Relaxed structures from a DFT study of C on P's site in In4AsP3 (P-43m)

They can include metastable forms and reference structures, such as a clean host or a free molecule. Learned potentials proposed many of the starting structures, and made any amorphous part.

A periodic cell (As6CIn24P17, charge -1), relaxed in r2SCAN+rVV10:
48
Lattice="-5.9341 -5.9341 5.9341 -5.9341 5.9341 5.9341 -5.9341 0 -11.8683" pbc="T T T"
P -8.837 0.053 -8.881
In -7.235 1.697 -7.632
In -10.325 -1.468 -7.441
As -5.965 0.048 -5.986
P -8.836 2.94 -5.978
As -11.833 -5.886 -5.89
P -8.961 -2.998 -5.902
As -11.886 -0.054 -5.888
In -7.473 -1.48 -4.478
In -10.334 1.5 -4.466
In -10.557 -4.24 -4.246
In -13.178 -1.688 -4.244
C -11.865 -2.961 -2.973
P -8.959 -0.051 -2.956
P -14.775 -0.05 -2.992
P -2.967 0.003 -2.968
P -11.867 2.953 -2.975
P -5.947 2.974 -2.967
In -10.56 -1.683 -1.7
In -7.473 -4.43 -1.521
In -16.259 -1.475 -1.466
In -4.439 -1.527 -1.523
In -13.397 1.499 -1.483
In -7.469 1.478 -1.532
In -10.368 4.439 -1.507
P -8.961 -2.943 -0.059
As -11.846 -0.049 -0.05
As -5.931 0.004 -0.007
P -8.901 2.962 -0.004
In -10.368 -4.429 1.487
In -13.403 -1.47 1.5
In -7.453 -1.533 1.468
In -1.5 -1.491 1.498
In -10.369 1.476 1.483
In -4.403 1.508 1.509
In -7.431 4.41 1.519
P -14.898 0.045 2.936
P -11.89 2.965 2.926
P -5.914 -2.961 2.96
P -8.896 -0.019 2.962
P -5.913 2.967 3.002
In -7.43 -4.428 4.443
In -7.427 1.473 4.449
In -10.342 -1.528 4.456
As -11.875 0.002 5.928
P -8.899 2.961 5.931
P -8.842 -2.944 5.983
In -10.336 1.475 7.452

A periodic cell (As6CIn24P17, charge +1), relaxed in r2SCAN+rVV10:
48
Lattice="-5.9341 -5.9341 5.9341 -5.9341 5.9341 5.9341 -5.9341 0 -11.8683" pbc="T T T"
P -8.769 0.104 -8.965
In -7.031 1.466 -7.607
In -10.213 -1.44 -7.541
P -8.801 2.84 -6.117
P -8.82 -2.942 -6.046
As -11.755 0.021 -5.991
As -6.035 -0.046 -5.732
In -10.592 -4.144 -4.741
In -10.263 1.509 -4.426
In -4.448 1.497 -4.374
In -7.51 -1.585 -4.319
P -2.998 -0.034 -2.958
P -11.786 3.017 -3.02
P -9.003 -0.107 -2.905
P -6.041 2.957 -2.924
P -9.671 -5.173 -2.56
C -10.992 -3.815 -2.572
In -10.343 -1.898 -1.593
In -13.288 1.51 -1.605
In -4.455 -1.558 -1.517
In -7.548 1.445 -1.478
In -7.553 -4.356 -1.359
In -10.465 4.525 -1.399
As -11.779 -0.076 -0.167
As -5.927 0.005 -0.02
P -8.96 2.985 -0.017
P -8.871 -2.895 0.231
In -13.194 -1.7 1.209
In -10.401 1.486 1.486
In -4.418 1.512 1.479
In -7.48 4.405 1.505
In -7.398 -1.403 1.596
P -5.929 2.96 2.932
P -5.888 -2.908 2.986
P -8.924 0.053 3
P -11.919 2.877 3.011
In -7.422 -4.444 4.328
In -10.435 -1.469 4.378
In -7.435 1.548 4.429
In -4.38 4.378 4.38
P -8.936 -2.998 5.825
As -11.926 -0.01 5.937
P -8.897 2.968 5.947
In -7.702 -1.231 7.071
In -10.418 1.538 7.409
In -7.413 4.44 7.403
P -8.905 0.017 8.871
As -11.866 -0.029 11.759

A periodic cell (As6CIn24P17, charge +3), relaxed in r2SCAN+rVV10:
48
Lattice="-5.9341 -5.9341 5.9341 -5.9341 5.9341 5.9341 -5.9341 0 -11.8683" pbc="T T T"
P -8.82 0.055 -8.956
In -7.154 1.44 -7.625
In -10.273 -1.47 -7.515
P -8.828 2.853 -6.127
P -8.782 -2.922 -6.006
As -11.786 0.01 -5.983
As -5.978 0.015 -5.753
In -10.444 -4.285 -4.787
In -10.273 1.491 -4.461
In -7.444 -1.529 -4.322
P -11.841 2.968 -3.06
P -8.965 -0.074 -2.942
P -2.941 -0.028 -2.934
P -5.985 2.914 -2.919
C -11.022 -3.802 -2.4
P -9.811 -5.052 -2.304
In -10.308 -1.783 -1.606
In -13.328 1.477 -1.615
In -4.434 -1.524 -1.513
In -7.524 1.444 -1.474
In -7.447 -4.261 -1.404
In -10.56 4.408 -1.442
As -11.8 -0.074 -0.171
P -8.96 2.996 -0.056
As -5.92 0.01 -0.014
P -8.851 -2.87 0.197
In -13.074 -1.84 1.157
In -10.358 1.46 1.457
In -4.432 1.523 1.49
In -7.487 4.408 1.487
In -10.291 -4.421 1.591
In -7.381 -1.396 1.6
P -5.949 2.97 2.927
P -5.891 -2.927 2.976
P -8.916 0.04 2.991
P -11.854 2.915 2.956
In -7.409 -4.399 4.362
In -10.414 -1.472 4.372
In -7.436 1.542 4.412
In -4.405 4.386 4.356
P -8.94 -2.99 5.856
As -11.953 -0.023 5.889
P -8.915 2.95 5.917
As -5.952 5.878 5.884
In -7.75 -1.195 7.09
In -10.455 1.538 7.363
In -7.486 4.398 7.413
P -8.971 0.046 8.867

A periodic cell (As6CIn24P17, charge +3, atomic moments summing to 1 μB), relaxed in r2SCAN+rVV10:
48
Lattice="-5.9341 -5.9341 5.9341 -5.9341 5.9341 5.9341 -5.9341 0 -11.8683" pbc="T T T"
P -8.788 0.09 -8.99
In -7.146 1.484 -7.603
In -10.232 -1.441 -7.545
P -8.834 2.86 -6.111
P -8.808 -2.929 -6.036
As -11.766 0.007 -5.995
As -6.005 0.017 -5.758
In -10.569 -4.145 -4.756
In -10.279 1.491 -4.452
In -7.473 -1.568 -4.349
P -11.816 2.99 -3.051
P -8.978 -0.096 -2.952
P -2.965 -0.041 -2.944
P -6.007 2.926 -2.909
C -11.032 -3.781 -2.53
P -9.814 -5.043 -2.351
In -10.345 -1.788 -1.601
In -13.325 1.489 -1.611
In -4.441 -1.547 -1.505
In -7.534 1.423 -1.48
In -10.557 4.38 -1.365
In -7.425 -4.271 -1.328
As -11.796 -0.064 -0.158
As -5.927 -0.008 -0.015
P -8.94 2.976 -0.024
P -8.896 -2.889 0.201
In -13.1 -1.81 1.173
In -10.356 1.452 1.479
In -4.436 1.523 1.475
In -7.474 4.406 1.509
In -10.335 -4.437 1.609
In -7.373 -1.436 1.597
P -5.934 2.964 2.934
P -5.875 -2.933 2.983
P -8.902 0.024 2.986
P -11.885 2.89 2.958
In -7.412 -4.429 4.35
In -10.414 -1.47 4.369
In -7.429 1.534 4.413
P -8.944 -3.003 5.829
As -11.92 -0.023 5.929
P -8.895 2.951 5.923
In -7.729 -1.222 7.06
In -10.407 1.539 7.397
In -7.442 4.43 7.386
P -8.921 0.02 8.861
In -10.33 -1.535 10.294
As -11.86 -0.028 11.793

A periodic cell (As6CIn24P17, atomic moments summing to 0.5 μB), relaxed in r2SCAN+rVV10:
48
Lattice="-5.9341 -5.9341 5.9341 -5.9341 5.9341 5.9341 -5.9341 0 -11.8683" pbc="T T T"
P -8.782 0.13 -8.971
In -7.008 1.534 -7.681
In -10.24 -1.388 -7.521
P -8.819 -2.94 -6.071
P -8.78 2.902 -6.107
As -11.822 -0.028 -5.94
As -6.064 -0.012 -5.772
In -10.675 -4.063 -4.796
In -10.273 1.511 -4.504
In -13.312 -1.615 -4.426
In -7.514 -1.576 -4.339
P -3.038 0.007 -2.984
P -11.79 3.008 -3.033
P -9.013 -0.085 -2.929
P -6.095 3.054 -2.939
P -9.553 -5.302 -2.585
C -10.86 -3.925 -2.61
In -10.336 -1.92 -1.647
In -13.303 1.478 -1.634
In -4.458 -1.543 -1.529
In -7.541 1.474 -1.507
In -10.484 4.485 -1.378
In -7.515 -4.371 -1.34
As -11.808 -0.107 -0.173
As -5.943 0.013 -0.033
P -8.958 2.975 -0.001
P -8.878 -2.895 0.208
In -13.439 -1.44 1.353
In -4.413 1.537 1.435
In -10.453 -4.377 1.547
In -1.48 -1.476 1.477
In -10.412 1.455 1.463
In -7.491 4.409 1.532
In -7.395 -1.413 1.594
P -5.945 2.939 2.948
P -5.872 -2.914 2.979
P -8.931 0.046 2.995
P -11.917 2.878 2.995
In -7.464 -4.419 4.33
In -10.413 -1.476 4.413
In -7.44 1.505 4.464
P -8.904 -2.956 5.85
P -8.899 2.987 5.937
As -11.913 -0.019 5.967
In -10.373 1.519 7.416
P -8.871 -0.019 8.818
In -10.302 -1.537 10.283
As -11.881 -0.026 11.732

A periodic cell (As6CIn24P17, charge +2, atomic moments summing to 0.5 μB), relaxed in r2SCAN+rVV10:
48
Lattice="-5.9341 -5.9341 5.9341 -5.9341 5.9341 5.9341 -5.9341 0 -11.8683" pbc="T T T"
P -8.793 0.081 -8.964
In -7.097 1.452 -7.613
In -10.235 -1.456 -7.533
P -8.82 2.846 -6.119
P -8.819 -2.938 -6.015
As -11.768 0.013 -5.992
As -6.016 -0.017 -5.744
In -10.576 -4.159 -4.725
In -10.272 1.497 -4.439
In -7.483 -1.562 -4.325
P -2.962 -0.036 -2.951
P -11.825 2.986 -3.038
P -8.983 -0.092 -2.925
P -5.993 2.92 -2.921
C -11.006 -3.804 -2.49
P -9.751 -5.099 -2.4
In -10.321 -1.832 -1.594
In -13.326 1.492 -1.603
In -4.44 -1.539 -1.518
In -7.53 1.438 -1.481
In -7.483 -4.292 -1.383
In -10.53 4.457 -1.42
As -11.795 -0.073 -0.168
As -5.92 0.005 -0.015
P -8.955 2.989 -0.049
P -8.858 -2.88 0.214
In -13.105 -1.804 1.175
In -10.373 1.473 1.465
In -4.426 1.52 1.487
In -7.48 4.401 1.492
In -10.327 -4.445 1.565
In -7.382 -1.403 1.6
P -5.936 2.969 2.935
P -5.886 -2.922 2.979
P -8.915 0.048 2.99
P -11.879 2.902 2.974
In -7.414 -4.428 4.343
In -10.416 -1.47 4.37
In -7.436 1.546 4.42
P -8.937 -2.997 5.838
As -11.937 -0.02 5.907
P -8.906 2.96 5.929
As -5.938 5.905 5.864
In -7.731 -1.21 7.071
In -10.436 1.536 7.381
In -7.448 4.421 7.402
P -8.94 0.03 8.865
In -10.327 -1.54 10.311

A periodic cell (As12CIn48P35, charge -1), relaxed in r2SCAN+rVV10:
96
Lattice="5.9341 11.8683 5.9341 5.9341 5.9341 -11.8683 -5.9341 11.8683 -5.9341" pbc="T T T"
As 0.027 17.852 -17.751
In 1.308 19.498 -16.105
P 2.906 17.849 -14.851
P 2.97 11.868 -14.831
P 0 14.841 -14.836
In 4.443 13.354 -13.353
In 1.506 16.315 -13.364
In 4.395 19.31 -13.376
In 4.385 25.208 -13.385
As 0.009 11.868 -11.862
P -2.961 14.839 -11.871
P 2.966 14.832 -11.868
As 5.923 17.808 -11.874
As -0.026 17.853 -11.913
P 2.91 20.79 -11.918
As 5.922 23.733 -11.868
P 3.025 8.925 -11.817
As 5.908 11.821 -11.819
In -1.49 16.317 -10.383
In 4.429 16.289 -10.358
In 1.509 19.304 -10.383
In 7.437 19.312 -10.362
In 4.396 22.213 -10.389
In 7.435 25.242 -10.358
In 1.539 13.347 -10.341
In 4.626 10.178 -10.171
P 3.03 5.987 -8.884
P 0.011 8.901 -8.899
C 5.934 8.903 -8.9
P 3.021 11.817 -8.915
P 8.842 11.815 -8.884
P -2.973 11.868 -8.889
P -0.003 14.827 -8.9
P 5.934 14.826 -8.899
P 2.965 17.802 -8.901
P 8.901 17.809 -8.897
P 5.935 20.78 -8.899
P 2.968 23.735 -8.906
In 4.628 7.631 -7.628
In 7.242 10.175 -7.63
In 1.53 10.366 -7.433
In -1.541 13.394 -7.408
In 4.425 13.353 -7.433
In 1.5 16.295 -7.438
In 7.439 16.292 -7.444
In 4.428 19.31 -7.441
In 10.362 19.305 -7.415
In 1.505 22.228 -7.443
In 7.472 22.219 -7.411
In 4.435 25.241 -7.444
P 3.024 8.883 -5.985
As 5.959 11.819 -5.984
As 0.013 5.933 -5.939
P -2.968 8.905 -5.927
As -0.006 11.867 -5.936
P -3.03 14.818 -5.884
P 2.968 14.832 -5.933
P 8.902 14.834 -5.933
As -0.01 17.803 -5.926
As 5.945 17.811 -5.932
P 2.966 20.771 -5.927
In 1.538 7.459 -4.459
In 7.434 13.347 -4.458
In -1.537 10.393 -4.407
In 4.425 10.369 -4.45
In 1.496 13.379 -4.424
In -1.538 16.295 -4.429
In 4.434 16.297 -4.431
In 10.361 16.315 -4.436
In 1.498 19.316 -4.417
In 7.473 19.312 -4.427
In 4.432 22.232 -4.416
P 0.001 2.967 -2.958
P 2.967 5.935 -2.972
P -0.001 8.9 -2.974
P 5.937 8.905 -2.976
P 2.972 11.874 -2.971
P -0.011 14.84 -2.963
P 5.958 14.839 -2.978
P 2.971 17.805 -2.966
P -0.018 20.767 -2.945
In 1.507 4.44 -1.488
In 4.43 7.446 -1.514
In 1.503 10.365 -1.511
In 4.44 13.383 -1.513
In 1.502 16.296 -1.508
In 7.482 16.327 -1.527
In 4.434 19.316 -1.504
In 1.489 22.249 -1.475
P 2.964 8.9 -0.001
As 5.935 11.87 0.006
P 2.973 14.837 0
In 1.507 7.42 1.5
In 4.421 10.361 1.512
In 7.444 13.383 1.511
In 4.436 16.298 1.511

A periodic cell (As6CIn24P17, charge -1), relaxed in HSE06:
48
Lattice="-5.9341 -5.9341 5.9341 -5.9341 5.9341 5.9341 -5.9341 0 -11.8683" pbc="T T T"
P -8.838 0.048 -8.889
In -7.241 1.701 -7.632
In -10.327 -1.469 -7.448
As -5.96 0.046 -5.988
P -8.843 2.952 -5.976
As -11.841 -5.889 -5.89
P -8.955 -2.982 -5.903
As -11.88 -0.052 -5.891
In -7.463 -1.479 -4.471
In -10.333 1.504 -4.463
In -10.557 -4.233 -4.247
In -13.174 -1.69 -4.241
C -11.866 -2.964 -2.971
P -14.777 -0.052 -2.982
P -8.957 -0.049 -2.962
P -2.966 0.007 -2.972
P -11.867 2.954 -2.972
P -5.952 2.971 -2.963
In -10.559 -1.689 -1.702
In -7.464 -4.429 -1.518
In -16.27 -1.478 -1.471
In -4.434 -1.519 -1.525
In -13.4 1.504 -1.482
In -7.471 1.474 -1.528
In -10.365 4.438 -1.508
P -8.956 -2.953 -0.056
As -11.854 -0.051 -0.054
As -5.932 -0.001 -0.003
P -8.901 2.96 -0.003
In -10.371 -4.427 1.487
In -13.406 -1.468 1.503
In -7.461 -1.531 1.472
In -1.502 -1.497 1.499
In -10.371 1.473 1.478
In -4.402 1.506 1.51
In -7.432 4.414 1.517
P -14.895 0.049 2.945
P -11.879 2.963 2.931
P -5.916 -2.964 2.953
P -8.901 -0.015 2.964
P -5.92 2.963 2.995
In -7.43 -4.426 4.439
In -7.428 1.474 4.448
In -10.34 -1.531 4.454
As -11.867 0 5.93
P -8.901 2.96 5.928
P -8.843 -2.952 5.982
In -10.328 1.474 7.455

A periodic cell (As6CIn24P17, net moment 1 μB), relaxed in HSE06:
48
Lattice="-5.9341 -5.9341 5.9341 -5.9341 5.9341 5.9341 -5.9341 0 -11.8683" pbc="T T T"
P -8.837 0.035 -8.88
In -7.249 1.706 -7.631
In -10.334 -1.473 -7.448
As -5.961 0.032 -5.982
P -8.847 2.941 -5.972
As -11.847 -5.904 -5.89
P -8.96 -2.994 -5.899
As -11.882 -0.062 -5.888
In -7.469 -1.483 -4.463
In -10.333 1.504 -4.453
In -13.372 4.427 -4.425
In -10.559 -4.231 -4.239
In -13.178 -1.689 -4.234
C -11.87 -2.972 -2.967
P -14.779 -0.062 -2.979
P -8.96 -0.062 -2.957
P -2.97 -0.004 -2.968
P -11.87 2.943 -2.969
P -5.956 2.963 -2.956
In -10.564 -1.688 -1.701
In -7.468 -4.429 -1.516
In -16.272 -1.482 -1.473
In -4.436 -1.525 -1.517
In -13.407 1.504 -1.484
In -7.474 1.473 -1.52
In -10.371 4.428 -1.509
P -8.961 -2.958 -0.056
As -11.859 -0.06 -0.05
As -5.932 -0.011 0.002
P -8.906 2.953 0
In -10.374 -4.415 1.494
In -13.408 -1.47 1.511
In -7.468 -1.531 1.472
In -10.376 1.477 1.482
In -4.406 1.507 1.515
In -7.439 4.41 1.517
P -14.905 0.035 2.945
P -11.883 2.955 2.934
P -5.919 -2.971 2.953
P -8.904 -0.024 2.966
P -5.924 2.955 2.998
In -7.434 -4.416 4.441
In -10.34 -1.532 4.461
In -7.431 1.476 4.453
As -11.875 -0.012 5.932
P -8.902 2.952 5.933
P -8.846 -2.958 5.988
In -10.335 1.473 7.453

A periodic cell (As6CIn24P17, charge +1), relaxed in HSE06:
48
Lattice="-5.9341 -5.9341 5.9341 -5.9341 5.9341 5.9341 -5.9341 0 -11.8683" pbc="T T T"
P -8.767 0.102 -8.956
In -7.03 1.462 -7.599
In -10.216 -1.446 -7.543
P -8.817 2.825 -6.117
P -8.826 -2.94 -6.041
As -11.754 0.029 -6.001
As -6.037 -0.047 -5.73
In -10.574 -4.154 -4.718
In -10.273 1.506 -4.417
In -4.442 1.487 -4.376
In -7.512 -1.583 -4.319
P -2.991 -0.035 -2.956
P -11.795 3.016 -3.011
P -9.006 -0.108 -2.903
P -6.026 2.948 -2.924
C -11.001 -3.808 -2.564
P -9.675 -5.166 -2.543
In -10.341 -1.897 -1.59
In -13.296 1.508 -1.598
In -4.457 -1.552 -1.518
In -16.251 -1.549 -1.549
In -7.546 1.444 -1.481
In -7.553 -4.345 -1.36
In -10.471 4.528 -1.399
As -11.77 -0.069 -0.168
As -5.924 0.012 -0.017
P -8.959 2.986 -0.025
P -8.874 -2.894 0.233
In -13.151 -1.751 1.17
In -10.396 1.49 1.485
In -4.414 1.512 1.487
In -7.48 4.403 1.503
In -7.396 -1.407 1.593
P -5.927 2.964 2.938
P -5.887 -2.914 2.98
P -8.924 0.048 2.996
P -11.916 2.881 3.009
In -7.418 -4.445 4.332
In -10.436 -1.466 4.38
In -7.439 1.548 4.422
P -8.94 -3 5.824
As -11.932 -0.007 5.933
P -8.896 2.972 5.938
In -7.728 -1.201 7.042
In -10.416 1.54 7.399
In -7.414 4.439 7.404
P -8.912 0.023 8.868
As -11.864 -0.022 11.77

A periodic cell (As6CIn24P17, charge +3), relaxed in HSE06:
48
Lattice="-5.9341 -5.9341 5.9341 -5.9341 5.9341 5.9341 -5.9341 0 -11.8683" pbc="T T T"
P -8.822 0.06 -8.96
In -7.158 1.423 -7.61
In -10.273 -1.47 -7.524
P -8.837 2.843 -6.13
P -8.793 -2.92 -6.001
As -11.78 0.017 -5.994
As -5.968 0.014 -5.755
In -10.447 -4.286 -4.775
In -10.277 1.487 -4.458
In -7.443 -1.528 -4.326
P -11.847 2.962 -3.059
P -8.965 -0.076 -2.943
P -2.944 -0.035 -2.934
P -5.978 2.91 -2.913
C -11.021 -3.801 -2.373
P -9.811 -5.046 -2.276
In -10.296 -1.775 -1.59
In -13.333 1.476 -1.609
In -4.437 -1.522 -1.51
In -7.523 1.442 -1.474
In -7.432 -4.239 -1.392
In -10.57 4.395 -1.434
As -11.793 -0.067 -0.17
P -8.953 2.999 -0.058
As -5.923 0.009 -0.013
P -8.859 -2.878 0.201
In -13.035 -1.885 1.121
In -10.353 1.467 1.455
In -4.438 1.523 1.489
In -7.48 4.41 1.488
In -10.294 -4.428 1.597
In -7.385 -1.401 1.595
P -11.849 2.921 2.949
P -5.948 2.97 2.935
P -5.892 -2.928 2.969
P -8.917 0.04 2.986
In -7.412 -4.402 4.354
In -10.413 -1.468 4.373
In -7.443 1.542 4.41
P -8.944 -2.996 5.849
As -11.95 -0.018 5.888
P -8.913 2.955 5.915
As -5.956 5.885 5.884
In -7.782 -1.161 7.049
In -10.451 1.542 7.36
In -7.483 4.4 7.412
P -8.972 0.051 8.865
In -10.339 -1.544 10.292

A periodic cell (As6CIn24P17, net moment 1 μB), relaxed in HSE06:
48
Lattice="-5.9341 -5.9341 5.9341 -5.9341 5.9341 5.9341 -5.9341 0 -11.8683" pbc="T T T"
P -8.783 0.103 -8.975
In -7.046 1.497 -7.658
In -10.259 -1.388 -7.514
P -8.83 2.842 -6.129
P -8.859 -2.927 -6.045
As -6.048 -0.023 -5.765
In -10.641 -4.092 -4.701
In -13.325 -1.583 -4.454
In -10.317 1.492 -4.465
In -4.437 1.483 -4.384
In -7.522 -1.566 -4.347
P -2.981 -0.032 -2.964
P -11.812 3 -3.005
P -9.017 -0.094 -2.928
P -6.018 2.958 -2.938
P -9.639 -5.196 -2.558
C -10.971 -3.838 -2.561
In -10.367 -1.888 -1.623
In -13.357 1.491 -1.609
In -4.464 -1.53 -1.521
In -7.549 1.449 -1.502
In -7.547 -4.347 -1.364
In -10.47 4.52 -1.409
As -11.803 -0.07 -0.169
As -5.937 0.026 -0.013
P -8.961 2.983 -0.024
P -8.886 -2.88 0.21
In -13.157 -1.773 1.155
In -10.415 1.486 1.478
In -4.391 1.55 1.454
In -7.465 4.401 1.499
In -7.402 -1.412 1.595
P -5.917 2.971 2.944
P -5.887 -2.908 2.985
P -8.931 0.062 2.984
P -11.925 2.902 2.999
In -7.448 -4.412 4.359
In -10.41 -1.463 4.396
In -7.437 1.543 4.432
P -8.911 -2.935 5.846
As -11.924 0.004 5.931
As -5.912 0.001 5.904
P -8.906 2.985 5.928
In -10.391 1.533 7.415
In -7.414 4.441 7.399
P -8.878 -0.001 8.802
In -10.296 -1.494 10.294
As -11.869 -0.005 11.77

A periodic cell (As6CIn24P17, charge +2, net moment 1 μB), relaxed in HSE06:
48
Lattice="-5.9341 -5.9341 5.9341 -5.9341 5.9341 5.9341 -5.9341 0 -11.8683" pbc="T T T"
P -8.795 0.081 -8.961
In -7.098 1.44 -7.603
In -10.24 -1.459 -7.535
P -8.83 2.833 -6.122
P -8.826 -2.937 -6.013
As -11.768 0.02 -5.998
As -6.011 -0.02 -5.744
In -10.553 -4.178 -4.705
In -10.279 1.494 -4.435
In -7.486 -1.559 -4.328
P -11.832 2.982 -3.035
P -8.985 -0.092 -2.924
P -2.96 -0.039 -2.949
P -5.986 2.913 -2.922
C -11.009 -3.804 -2.478
P -9.752 -5.096 -2.374
In -10.317 -1.832 -1.59
In -13.328 1.489 -1.596
In -4.443 -1.536 -1.517
In -7.531 1.44 -1.481
In -7.477 -4.276 -1.38
In -10.537 4.449 -1.416
As -11.784 -0.069 -0.167
As -5.92 0.011 -0.015
P -8.953 2.993 -0.048
P -8.864 -2.883 0.213
In -13.07 -1.845 1.138
In -10.369 1.477 1.465
In -4.425 1.521 1.488
In -7.475 4.403 1.491
In -10.325 -4.452 1.566
In -7.386 -1.405 1.594
P -5.932 2.972 2.939
P -5.889 -2.921 2.976
P -8.916 0.045 2.988
P -11.877 2.906 2.969
In -7.411 -4.43 4.344
In -10.42 -1.468 4.37
In -7.438 1.547 4.414
P -8.939 -2.998 5.834
As -11.94 -0.014 5.902
P -8.905 2.962 5.925
As -5.936 5.911 5.872
In -7.759 -1.178 7.044
In -10.438 1.542 7.376
In -7.448 4.423 7.402
P -8.947 0.039 8.864
In -10.328 -1.536 10.315

A periodic cell (As6CIn24P17, charge -1), relaxed in DD-RSH-CAM:
48
Lattice="-5.9341 -5.9341 5.9341 -5.9341 5.9341 5.9341 -5.9341 0 -11.8683" pbc="T T T"
P -8.837 0.049 -8.886
In -7.24 1.701 -7.633
In -10.325 -1.469 -7.447
As -5.962 0.045 -5.988
P -8.841 2.949 -5.976
As -11.839 -5.889 -5.89
P -8.957 -2.985 -5.902
As -11.882 -0.052 -5.891
In -7.467 -1.479 -4.471
In -10.332 1.504 -4.463
In -10.558 -4.233 -4.246
In -13.174 -1.691 -4.241
C -11.866 -2.964 -2.971
P -14.775 -0.053 -2.984
P -8.958 -0.05 -2.959
P -2.966 0.007 -2.972
P -11.867 2.954 -2.972
P -5.952 2.971 -2.964
In -10.559 -1.689 -1.702
In -7.466 -4.428 -1.519
In -16.266 -1.479 -1.471
In -4.434 -1.521 -1.526
In -13.401 1.503 -1.483
In -7.471 1.475 -1.529
In -10.365 4.438 -1.509
P -8.957 -2.95 -0.057
As -11.852 -0.051 -0.054
As -5.931 0 -0.003
P -8.9 2.961 -0.003
In -10.37 -4.426 1.487
In -13.407 -1.468 1.503
In -7.461 -1.532 1.473
In -1.502 -1.497 1.5
In -10.37 1.474 1.479
In -4.4 1.507 1.511
In -7.432 4.413 1.519
P -14.897 0.05 2.943
P -11.881 2.963 2.929
P -5.916 -2.963 2.954
P -8.901 -0.016 2.964
P -5.919 2.964 2.996
In -7.431 -4.425 4.439
In -7.429 1.475 4.447
In -10.34 -1.532 4.453
As -11.868 0 5.93
P -8.901 2.96 5.928
P -8.843 -2.949 5.983
In -10.328 1.475 7.456

A periodic cell (As6CIn24P17, net moment 1 μB), relaxed in DD-RSH-CAM:
48
Lattice="-5.9341 -5.9341 5.9341 -5.9341 5.9341 5.9341 -5.9341 0 -11.8683" pbc="T T T"
P -8.836 0.035 -8.878
In -7.248 1.706 -7.631
In -10.332 -1.473 -7.447
As -5.963 0.032 -5.982
P -8.845 2.938 -5.972
As -11.845 -5.904 -5.889
P -8.962 -2.998 -5.899
As -11.884 -0.062 -5.888
In -7.472 -1.484 -4.464
In -10.333 1.503 -4.453
In -13.373 4.426 -4.424
In -10.56 -4.231 -4.239
In -13.177 -1.689 -4.234
C -11.871 -2.972 -2.967
P -14.778 -0.063 -2.982
P -8.961 -0.062 -2.955
P -2.97 -0.004 -2.968
P -11.87 2.942 -2.969
P -5.957 2.964 -2.957
In -10.565 -1.689 -1.702
In -7.47 -4.428 -1.517
In -16.269 -1.482 -1.472
In -4.436 -1.526 -1.519
In -13.408 1.504 -1.484
In -7.474 1.474 -1.521
In -10.371 4.427 -1.51
P -8.963 -2.956 -0.057
As -11.857 -0.06 -0.05
As -5.931 -0.011 0.002
P -8.906 2.953 0
In -10.373 -4.415 1.494
In -13.409 -1.471 1.51
In -7.468 -1.532 1.472
In -10.374 1.478 1.483
In -4.404 1.508 1.516
In -7.438 4.409 1.519
P -14.906 0.036 2.942
P -11.886 2.956 2.933
P -5.918 -2.971 2.954
P -8.904 -0.025 2.966
P -5.922 2.956 3
In -7.434 -4.415 4.441
In -10.34 -1.533 4.46
In -7.432 1.478 4.452
As -11.876 -0.012 5.931
P -8.902 2.953 5.933
P -8.845 -2.955 5.989
In -10.334 1.474 7.455

A periodic cell (As6CIn24P17, charge +1), relaxed in DD-RSH-CAM:
48
Lattice="-5.9341 -5.9341 5.9341 -5.9341 5.9341 5.9341 -5.9341 0 -11.8683" pbc="T T T"
P -8.765 0.108 -8.956
In -7.029 1.469 -7.603
In -10.211 -1.443 -7.543
In -10.313 4.382 -7.482
P -8.812 2.824 -6.117
P -8.818 -2.94 -6.047
As -11.75 0.025 -5.996
As -6.042 -0.047 -5.729
In -10.58 -4.145 -4.731
In -10.269 1.508 -4.417
In -4.444 1.491 -4.375
In -7.516 -1.586 -4.314
P -2.993 -0.035 -2.957
P -11.79 3.018 -3.013
P -9.012 -0.109 -2.9
P -6.035 2.952 -2.927
P -9.677 -5.164 -2.555
C -11 -3.807 -2.574
In -10.346 -1.899 -1.591
In -13.292 1.507 -1.603
In -4.457 -1.556 -1.521
In -7.549 1.443 -1.484
In -7.556 -4.349 -1.361
In -10.467 4.53 -1.402
As -11.772 -0.072 -0.167
As -5.921 0.013 -0.021
P -8.96 2.985 -0.027
P -8.873 -2.89 0.234
In -13.18 -1.726 1.189
In -10.396 1.488 1.483
In -4.414 1.514 1.488
In -7.481 4.401 1.503
In -7.394 -1.403 1.596
P -5.927 2.964 2.939
P -5.885 -2.912 2.983
P -8.925 0.051 2.999
P -11.917 2.874 3.01
In -7.417 -4.446 4.33
In -10.435 -1.47 4.377
In -7.436 1.547 4.426
P -8.937 -3.003 5.824
As -11.93 -0.009 5.932
P -8.897 2.971 5.941
In -7.712 -1.22 7.059
In -10.415 1.538 7.404
In -7.416 4.438 7.407
P -8.909 0.02 8.87
As -11.865 -0.028 11.769

A periodic cell (As6CIn24P17, charge +3), relaxed in DD-RSH-CAM:
48
Lattice="-5.9341 -5.9341 5.9341 -5.9341 5.9341 5.9341 -5.9341 0 -11.8683" pbc="T T T"
P -8.823 0.062 -8.961
In -7.16 1.428 -7.617
In -10.268 -1.471 -7.523
P -8.835 2.843 -6.132
P -8.786 -2.92 -6.004
As -11.776 0.012 -5.989
As -5.969 0.017 -5.756
In -10.446 -4.279 -4.775
In -10.273 1.49 -4.459
In -7.445 -1.528 -4.324
P -11.844 2.962 -3.064
P -8.969 -0.075 -2.942
P -2.943 -0.035 -2.933
P -5.986 2.912 -2.91
C -11.022 -3.8 -2.377
P -9.813 -5.045 -2.28
In -10.3 -1.775 -1.594
In -13.331 1.478 -1.614
In -4.437 -1.526 -1.512
In -7.528 1.441 -1.473
In -7.434 -4.243 -1.4
In -10.567 4.398 -1.443
As -11.797 -0.068 -0.171
P -8.955 3.002 -0.061
As -5.921 0.01 -0.015
P -8.859 -2.877 0.199
In -13.057 -1.867 1.138
In -10.351 1.464 1.45
In -4.438 1.525 1.49
In -7.482 4.408 1.488
In -10.295 -4.424 1.6
In -7.385 -1.399 1.597
P -11.845 2.917 2.945
P -5.949 2.97 2.936
P -5.891 -2.927 2.97
P -8.918 0.042 2.989
In -7.408 -4.404 4.355
In -10.411 -1.472 4.373
In -7.439 1.54 4.414
In -4.405 4.39 4.359
P -8.94 -2.999 5.851
As -11.952 -0.022 5.885
P -8.915 2.952 5.915
As -5.955 5.882 5.886
In -7.768 -1.178 7.067
In -10.453 1.539 7.361
In -7.485 4.399 7.412
P -8.972 0.049 8.867
